Relaxed surfaces of K2Th5LaO11N (P21/m)

Miller indices refer to the conventional cell with roughly a = 6.7 Å, b = 3.9 Å, c = 25.2 Å, beta = 90.0°. A slab's termination, or an adsorbate's site, needn't be the most stable one. Unless it was free, the lattice is the bulk crystal's, which may come from another functional.

A (001) slab (4 K, 2 La, 2 N, 22 O and 10 Th atoms), relaxed in r2SCAN:
40
Lattice="3.8676 0 0 0 6.703 0 0 0 40.8448" pbc="T T F"
K 2.901 5.09 8.058
O 0.967 4.203 9.553
O 2.901 0.377 9.759
La 2.901 2.785 10.813
Th 0.967 6.176 10.876
O 0.967 1.692 11.597
O 2.901 5.032 11.683
O 2.901 2.787 13.327
O 0.967 6.168 13.268
Th 2.901 5.024 14.1
Th 0.967 1.692 14.166
O 2.901 0.518 14.97
O 0.967 3.967 14.98
N 0.967 1.695 16.633
O 2.901 5.021 16.626
Th 2.901 0.596 17.341
Th 0.967 3.888 17.375
O 2.901 2.85 18.569
O 0.967 6.094 18.563
K 0.967 1.661 20.413
K 2.901 5.042 20.432
O 2.901 0.609 22.282
O 0.967 3.853 22.276
Th 2.901 2.815 23.47
Th 0.967 6.107 23.503
O 0.967 1.682 24.219
N 2.901 5.008 24.212
O 2.901 2.736 25.865
O 0.967 6.185 25.875
Th 0.967 1.679 26.745
Th 2.901 5.011 26.679
O 0.967 3.917 27.517
O 2.901 0.535 27.576
O 0.967 1.671 29.162
O 2.901 5.011 29.248
Th 2.901 0.527 29.968
La 0.967 3.918 30.032
O 0.967 6.326 31.086
O 2.901 2.5 31.292
K 0.967 1.613 32.787

A (001) slab (4 K, 2 La, 2 N, 22 O and 10 Th atoms), relaxed in r2SCAN with the first 22 atoms held:
40
Lattice="3.8676 0 0 0 6.703 0 0 0 39.255" pbc="T T F"
O 2.901 0.426 13.599
O 0.967 4.082 13.578
La 2.901 2.807 14.781
Th 0.967 6.145 14.756
O 0.967 1.636 15.519
O 2.901 5.073 15.581
O 2.901 2.797 17.225
O 0.967 6.147 17.162
Th 0.967 1.681 18.047
Th 2.901 5.029 17.992
O 2.901 0.521 18.843
O 0.967 3.958 18.862
N 0.967 1.687 20.499
O 2.901 5.023 20.492
Th 2.901 0.596 21.202
Th 0.967 3.881 21.23
O 2.901 2.848 22.415
O 0.967 6.089 22.419
K 0.967 1.661 24.297
K 2.901 5.042 24.3
O 2.901 0.614 26.178
O 0.967 3.855 26.182
O 0.967 1.614 7.862
O 2.901 5.106 7.981
La 0.967 3.893 8.615
Th 2.901 0.584 8.719
O 2.901 2.65 9.87
O 0.967 6.32 9.9
K 2.901 5.024 11.7
K 0.967 1.712 11.764
Th 2.901 2.818 27.375
Th 0.967 6.113 27.392
O 0.967 1.681 28.136
N 2.901 5.019 28.114
O 2.901 2.741 29.725
O 0.967 6.19 29.734
Th 2.901 5.026 30.536
Th 0.967 1.671 30.627
O 2.901 0.558 31.42
O 0.967 3.907 31.357

A (001) slab (4 K, 2 La, 2 N, 22 O and 10 Th atoms), relaxed in r2SCAN:
40
Lattice="3.8676 0 0 0 6.703 0 0 0 40.8386" pbc="T T F"
K 0.967 1.756 8.086
O 2.901 0.787 9.564
O 0.967 3.811 9.754
Th 2.901 2.868 10.884
Th 0.967 6.119 10.851
O 0.967 1.665 11.623
N 2.901 5.099 11.575
O 2.901 2.801 13.252
O 0.967 6.197 13.264
Th 0.967 1.702 14.117
Th 2.901 5.065 14.078
O 0.967 3.935 14.908
O 2.901 0.598 14.956
O 0.967 1.658 16.556
O 2.901 5.11 16.608
Th 2.901 0.595 17.387
La 0.967 3.931 17.359
O 2.901 2.669 18.565
O 0.967 6.306 18.554
K 0.967 1.707 20.441
K 2.901 5.026 20.398
O 2.901 0.427 22.285
O 0.967 4.065 22.273
La 2.901 2.803 23.479
Th 0.967 6.138 23.451
O 0.967 1.624 24.231
O 2.901 5.076 24.283
O 2.901 2.799 25.931
O 0.967 6.136 25.883
Th 2.901 5.031 26.722
Th 0.967 1.669 26.761
O 2.901 0.536 27.575
O 0.967 3.933 27.586
O 2.901 5.068 29.216
N 0.967 1.635 29.263
Th 2.901 0.615 29.988
Th 0.967 3.865 29.954
O 2.901 2.922 31.084
O 0.967 5.947 31.275
K 2.901 4.977 32.753

A (001) slab (8 K, 4 La, 4 N, 44 O and 20 Th atoms), relaxed in r2SCAN with the first 42 atoms held:
80
Lattice="3.8676 0 0 0 6.703 0 0 0 66.0406" pbc="T T F"
K 0.967 1.661 20.421
K 2.901 5.042 20.424
O 2.901 0.614 22.302
O 0.967 3.855 22.306
Th 2.901 2.822 23.491
Th 0.967 6.107 23.519
O 0.967 1.68 24.229
N 2.901 5.016 24.222
O 2.901 2.745 25.859
O 0.967 6.182 25.878
Th 0.967 1.674 26.729
Th 2.901 5.022 26.674
O 0.967 3.906 27.496
O 2.901 0.556 27.559
O 0.967 1.63 29.14
O 2.901 5.067 29.202
La 0.967 3.896 29.94
Th 2.901 0.558 29.965
O 2.901 2.621 31.143
O 0.967 6.277 31.122
K 0.967 1.673 33.025
K 2.901 4.999 33.016
O 2.901 0.395 34.918
O 0.967 4.051 34.897
La 2.901 2.776 36.101
Th 0.967 6.115 36.076
O 0.967 1.606 36.839
O 2.901 5.043 36.901
O 2.901 2.767 38.545
O 0.967 6.116 38.482
Th 2.901 4.999 39.312
Th 0.967 1.651 39.367
O 2.901 0.491 40.163
O 0.967 3.928 40.182
N 0.967 1.657 41.819
O 2.901 4.992 41.812
Th 2.901 0.565 42.522
Th 0.967 3.851 42.549
O 2.901 2.818 43.735
O 0.967 6.058 43.739
K 0.967 1.63 45.617
K 2.901 5.012 45.62
K 2.901 5.09 8.058
O 0.967 4.203 9.553
O 2.901 0.377 9.759
La 2.901 2.785 10.813
Th 0.967 6.176 10.876
O 0.967 1.692 11.597
O 2.901 5.032 11.683
O 2.901 2.787 13.327
O 0.967 6.168 13.268
Th 2.901 5.024 14.1
Th 0.967 1.692 14.166
O 2.901 0.518 14.97
O 0.967 3.967 14.98
N 0.967 1.695 16.633
O 2.901 5.021 16.626
Th 2.901 0.596 17.341
Th 0.967 3.888 17.375
O 2.901 2.85 18.569
O 0.967 6.094 18.563
O 2.901 0.579 47.478
O 0.967 3.823 47.472
Th 2.901 2.785 48.665
Th 0.967 6.077 48.699
O 0.967 1.652 49.414
N 2.901 4.978 49.408
O 2.901 2.705 51.061
O 0.967 6.155 51.071
Th 0.967 1.648 51.941
Th 2.901 4.98 51.875
O 0.967 3.886 52.713
O 2.901 0.505 52.772
O 0.967 1.641 54.358
O 2.901 4.98 54.444
Th 2.901 0.496 55.164
La 0.967 3.888 55.228
O 0.967 6.296 56.282
O 2.901 2.47 56.487
K 0.967 1.582 57.983
